Relaxed surfaces of HoCu4Al8 (I4/mmm)

Miller indices refer to the conventional cell with roughly a = 8.7 Å, c = 5.1 Å. A slab's termination, or an adsorbate's site, needn't be the most stable one. Unless it was free, the lattice is the bulk crystal's, which may come from another functional.

A (100) slab (48 Al, 24 Cu and 6 Ho atoms), relaxed in r2SCAN+rVV10 with the first 28 atoms held:
78
Lattice="8.71 0 0 0 10.1435 0 0 0 28.405" pbc="T T F"
Al 4.355 2.536 12.025
Al 4.355 7.608 12.025
Al 0 2.536 12.605
Al 0 7.608 12.605
Cu 2.178 1.268 12.878
Cu 6.533 1.268 12.878
Cu 2.178 3.804 12.878
Cu 6.533 3.804 12.878
Cu 2.178 6.34 12.878
Cu 6.533 6.34 12.878
Cu 2.178 8.876 12.878
Cu 6.533 8.876 12.878
Al 4.355 0 13.151
Al 4.355 5.072 13.151
Al 0 0 13.731
Al 0 5.072 13.731
Al 2.451 0 15.056
Al 6.259 0 15.056
Al 1.324 2.536 15.056
Ho 4.355 2.536 15.056
Al 7.386 2.536 15.056
Al 2.451 5.072 15.056
Al 6.259 5.072 15.056
Al 1.324 7.608 15.056
Ho 4.355 7.608 15.056
Al 7.386 7.608 15.056
Al 0 0 16.38
Al 0 5.072 16.38
Al 0 0.004 7.876
Al 4.355 0 8.185
Al 4.355 5.073 8.192
Cu 2.132 1.227 8.605
Cu 6.578 1.227 8.605
Al 0 2.62 8.551
Al 0 7.522 8.552
Cu 2.132 8.916 8.604
Cu 6.578 8.916 8.604
Cu 2.208 3.832 8.668
Cu 6.503 3.832 8.668
Cu 2.207 6.312 8.668
Cu 6.503 6.312 8.668
Al 4.355 2.511 9.163
Al 4.355 7.632 9.157
Ho 0 5.069 10.619
Al 3.032 0.001 10.691
Al 5.678 0.001 10.691
Al 1.878 2.52 10.678
Al 6.832 2.52 10.678
Al 3.038 5.072 10.723
Al 5.672 5.072 10.723
Al 1.88 7.624 10.679
Al 6.83 7.624 10.679
Ho 0 0.003 10.847
Al 4.355 0.005 16.997
Al 4.355 5.07 16.982
Cu 2.182 1.281 17.229
Cu 6.528 1.281 17.229
Cu 2.178 3.795 17.219
Cu 6.532 3.795 17.219
Cu 2.171 6.335 17.241
Cu 6.539 6.335 17.241
Cu 2.173 8.881 17.245
Cu 6.537 8.881 17.245
Al 0 2.536 17.559
Al 0 7.605 17.552
Al 4.355 7.606 18.101
Al 4.355 2.541 18.22
Ho 0 0.015 19.349
Ho 0 5.05 19.342
Al 3.04 0 19.478
Al 5.67 0 19.478
Al 3.031 5.066 19.458
Al 5.679 5.066 19.458
Al 1.93 2.532 19.562
Al 6.78 2.532 19.562
Al 1.94 7.614 19.57
Al 6.77 7.614 19.57
Al 4.355 7.356 20.801

A (111) slab (48 Al, 24 Cu and 6 Ho atoms), relaxed in r2SCAN+rVV10 with the first 29 atoms held:
78
Lattice="10.079 0 0 -2.5521 9.7506 0 0 0 26.4901" pbc="T T F"
Ho 2.487 5.86 10.99
Al 4.908 1.285 11.585
Al 7.527 4.677 11.585
Al 0.37 1.416 11.846
Al 6.251 9.035 11.846
Cu -0.032 3.915 11.969
Cu 5.007 3.915 11.969
Cu -1.308 8.791 11.969
Cu 3.731 8.791 11.969
Al -0.434 6.415 12.091
Al 1.211 8.546 12.091
Al 2.487 3.153 12.352
Al 5.106 6.546 12.352
Ho 7.527 1.97 12.947
Al 2.487 0.787 13.543
Al 7.395 7.145 13.543
Al 1.211 5.144 13.803
Al 2.857 7.276 13.803
Cu 5.007 0.025 13.926
Cu 10.047 0.025 13.926
Cu 3.731 4.9 13.926
Cu 8.771 4.9 13.926
Al 4.605 2.524 14.049
Al 6.251 4.656 14.049
Al 0.067 2.656 14.31
Al 4.975 9.013 14.31
Ho -0.065 7.83 14.905
Al 2.356 3.255 15.5
Al 4.975 6.647 15.5
Al -0.054 2.788 7.714
Al 4.816 9.096 7.714
Al -1.276 7.028 7.878
Al 0.405 9.206 7.878
Al 2.089 4.433 8.012
Al 3.767 6.607 8.012
Cu 7.714 1.826 8.064
Cu 2.413 1.851 8.115
Cu 6.347 6.947 8.115
Cu 1.282 6.791 8.245
Al 5.102 1.242 8.263
Al 7.618 4.5 8.263
Ho -2.545 9.745 9.083
Al -0.132 5.158 9.546
Al 2.503 8.572 9.546
Al 3.762 3.174 9.786
Al 5.409 5.307 9.786
Cu 6.291 2.924 9.985
Al 7.137 0.55 10.126
Al 8.802 2.707 10.126
Cu 1.263 2.973 10.058
Cu -0.025 7.8 10.056
Cu 4.971 7.776 10.058
Al 2.619 0.665 10.374
Al 7.547 7.049 10.374
Cu 3.711 0.985 15.844
Al 6.253 1.241 15.768
Al 7.91 3.387 15.768
Cu 2.448 5.891 15.832
Cu 7.514 5.911 15.844
Cu 8.763 1.016 15.93
Al 1.216 0.782 16.038
Al 7.079 8.376 16.038
Al -0.107 5.144 16.377
Al 2.523 8.551 16.377
Ho 4.963 3.949 16.813
Cu 1.14 6.9 17.647
Al -0.161 2.795 17.653
Al 4.782 9.198 17.653
Cu 2.457 2.062 17.821
Cu 6.154 6.851 17.821
Cu 7.382 2.082 17.885
Al -1.369 7.097 17.928
Al 0.314 9.278 17.928
Al 2.039 4.499 18.012
Al 3.691 6.638 18.012
Al 4.998 1.195 18.173
Al 7.636 4.613 18.173
Ho 10.036 0.034 18.672

A (310) slab (64 Al, 32 Cu and 8 Ho atoms), relaxed in r2SCAN+rVV10:
104
Lattice="5.0718 0 0 0 27.5435 0 0 0 26.3574" pbc="T T F"
Cu 1.303 0.181 7.908
Cu 3.768 0.181 7.908
Al 2.536 2.309 8.025
Al 0 16.043 8.123
Al 0 8.087 8.169
Al 2.536 21.898 8.154
Al 2.536 9.13 8.306
Al 0 22.937 8.304
Al 2.536 6.464 8.842
Al 0 20.262 8.816
Al 0 2.021 8.984
Al 2.536 15.726 8.951
Ho 2.536 24.822 9.022
Ho 0 10.959 9.075
Cu 1.326 4.193 9.198
Cu 3.746 4.193 9.198
Cu 1.21 17.979 9.162
Cu 3.862 17.979 9.162
Al 2.536 12.861 9.446
Al 0 26.575 9.56
Al 0 13.897 9.816
Al 2.536 19.901 9.92
Al 0 6.114 9.956
Al 2.536 0.142 10.055
Cu 1.279 8.243 10.49
Cu 3.793 8.243 10.49
Cu 1.253 22.015 10.48
Cu 3.819 22.015 10.48
Al 2.536 10.403 10.802
Al 0 16.399 10.814
Al 0 24.17 10.788
Al 2.536 2.653 10.866
Al 0 3.727 11.245
Al 2.536 17.492 11.178
Al 2.536 14.71 11.533
Al 0 0.983 11.617
Cu 1.274 12.386 11.739
Cu 3.798 12.386 11.739
Ho 0 19.292 11.839
Cu 1.267 26.168 11.775
Cu 3.805 26.168 11.775
Ho 2.536 5.519 11.872
Al 0 10.061 11.919
Al 2.536 23.835 11.906
Al 0 7.282 12.442
Al 2.536 21.055 12.415
Al 0 14.366 12.649
Al 2.536 0.634 12.726
Al 2.536 8.381 12.795
Al 0 22.147 12.794
Cu 1.268 16.499 13.12
Cu 3.804 16.499 13.12
Cu 1.268 2.781 13.237
Cu 3.804 2.781 13.237
Al 2.536 10.9 13.562
Al 2.536 18.646 13.632
Al 0 24.677 13.563
Al 0 4.915 13.708
Al 0 11.998 13.916
Al 2.536 25.769 13.943
Al 0 9.22 14.439
Ho 2.536 13.761 14.485
Al 2.536 22.989 14.451
Ho 0 27.532 14.519
Cu 1.274 6.894 14.618
Cu 3.798 6.894 14.618
Cu 1.267 20.656 14.582
Cu 3.805 20.656 14.582
Al 0 18.298 14.74
Al 2.536 4.57 14.824
Al 0 15.553 15.113
Al 2.536 1.788 15.179
Al 0 2.881 15.544
Al 2.536 16.628 15.491
Al 2.536 8.878 15.556
Al 0 22.653 15.569
Cu 1.279 11.037 15.867
Cu 3.793 11.037 15.867
Cu 1.253 24.809 15.877
Cu 3.819 24.809 15.877
Al 2.536 19.139 16.302
Al 0 13.167 16.402
Al 2.536 26.923 16.438
Al 0 5.384 16.541
Al 0 20.248 16.797
Al 2.536 6.42 16.911
Cu 1.21 1.301 17.195
Cu 3.862 1.301 17.195
Cu 1.326 15.088 17.16
Cu 3.746 15.088 17.16
Ho 0 8.321 17.282
Ho 2.536 22.002 17.335
Al 2.536 3.555 17.407
Al 0 17.259 17.373
Al 2.536 12.817 17.515
Al 0 26.562 17.542
Al 2.536 10.15 18.051
Al 0 23.887 18.053
Al 0 3.237 18.235
Al 0 11.193 18.188
Al 2.536 24.926 18.203
Al 2.536 16.971 18.332
Cu 1.303 19.1 18.45
Cu 3.768 19.1 18.45
